Relaxed surfaces of MgN3Zr2 (I4/mmm)

Miller indices refer to the conventional cell with roughly a = 3.2 Å, c = 13.6 Å. A slab's termination, or an adsorbate's site, needn't be the most stable one. Unless it was free, the lattice is the bulk crystal's, which may come from another functional.

A (001) slab with H added as an adsorbate (HMg8N24Zr16), relaxed in r2SCAN with the first 24 atoms held:
49
Lattice="6.4095 0 0 0 6.4095 0 0 0 26.2588" pbc="T T F"
N 0 0 6.257
N 3.205 0 6.257
N 0 3.205 6.257
N 3.205 3.205 6.257
Zr 1.602 1.602 6.435
Zr 4.807 1.602 6.435
Zr 1.602 4.807 6.435
Zr 4.807 4.807 6.435
Mg 0 0 8.521
Mg 3.205 0 8.521
N 1.602 1.602 8.466
N 4.807 1.602 8.466
Mg 0 3.205 8.521
Mg 3.205 3.205 8.521
N 1.602 4.807 8.466
N 4.807 4.807 8.466
N 0 0 10.717
N 3.205 0 10.717
Zr 1.602 1.602 10.706
Zr 4.807 1.602 10.706
N 0 3.205 10.717
N 3.205 3.205 10.717
Zr 1.602 4.807 10.706
Zr 4.807 4.807 10.706
N 1.605 1.605 13.036
N 4.805 1.604 13.036
N 1.604 4.805 13.036
N 4.805 4.805 13.036
Zr 0 0 13.141
Zr 3.205 0 13.066
Zr 0 3.205 13.066
Zr 3.205 3.205 13.106
N 0 0 15.226
N 3.204 0 15.292
Mg 1.565 1.565 15.267
Mg 4.845 1.564 15.267
N 0 3.204 15.292
N 3.205 3.205 15.27
Mg 1.564 4.845 15.267
Mg 4.844 4.844 15.267
Zr 3.204 0 17.336
Zr 0 3.204 17.336
Zr 3.205 3.205 17.309
N 1.608 1.608 17.474
N 4.801 1.607 17.474
N 1.607 4.801 17.474
N 4.801 4.801 17.475
Zr 6.409 6.409 17.632
H 0.004 0.004 19.561

A (001) slab with H added as an adsorbate (HMg8N24Zr16), relaxed in r2SCAN with the first 24 atoms held:
49
Lattice="6.4095 0 0 0 6.4095 0 0 0 26.2588" pbc="T T F"
N 0 0 6.257
N 3.205 0 6.257
N 0 3.205 6.257
N 3.205 3.205 6.257
Zr 1.602 1.602 6.435
Zr 4.807 1.602 6.435
Zr 1.602 4.807 6.435
Zr 4.807 4.807 6.435
Mg 0 0 8.521
Mg 3.205 0 8.521
N 1.602 1.602 8.466
N 4.807 1.602 8.466
Mg 0 3.205 8.521
Mg 3.205 3.205 8.521
N 1.602 4.807 8.466
N 4.807 4.807 8.466
N 0 0 10.717
N 3.205 0 10.717
Zr 1.602 1.602 10.706
Zr 4.807 1.602 10.706
N 0 3.205 10.717
N 3.205 3.205 10.717
Zr 1.602 4.807 10.706
Zr 4.807 4.807 10.706
N 1.595 1.603 13.035
N 4.815 1.603 13.035
N 1.6 4.807 13.035
N 4.809 4.807 13.035
Zr 0 0.002 13.102
Zr 3.205 0.007 13.084
Zr 0 3.203 13.11
Zr 3.205 3.198 13.081
N 3.205 0.038 15.236
N 3.205 3.168 15.238
Mg 1.575 4.805 15.234
Mg 4.835 4.805 15.234
Mg 1.559 1.603 15.272
Mg 4.85 1.603 15.272
N 0 3.214 15.301
N 0 6.401 15.305
Zr 3.205 3.226 17.28
N 1.699 4.808 17.339
N 4.711 4.808 17.339
Zr 3.205 6.39 17.28
N 1.584 1.601 17.52
N 4.825 1.601 17.52
Zr 0 3.242 17.477
Zr 0 6.36 17.461
H 0 4.759 19.016
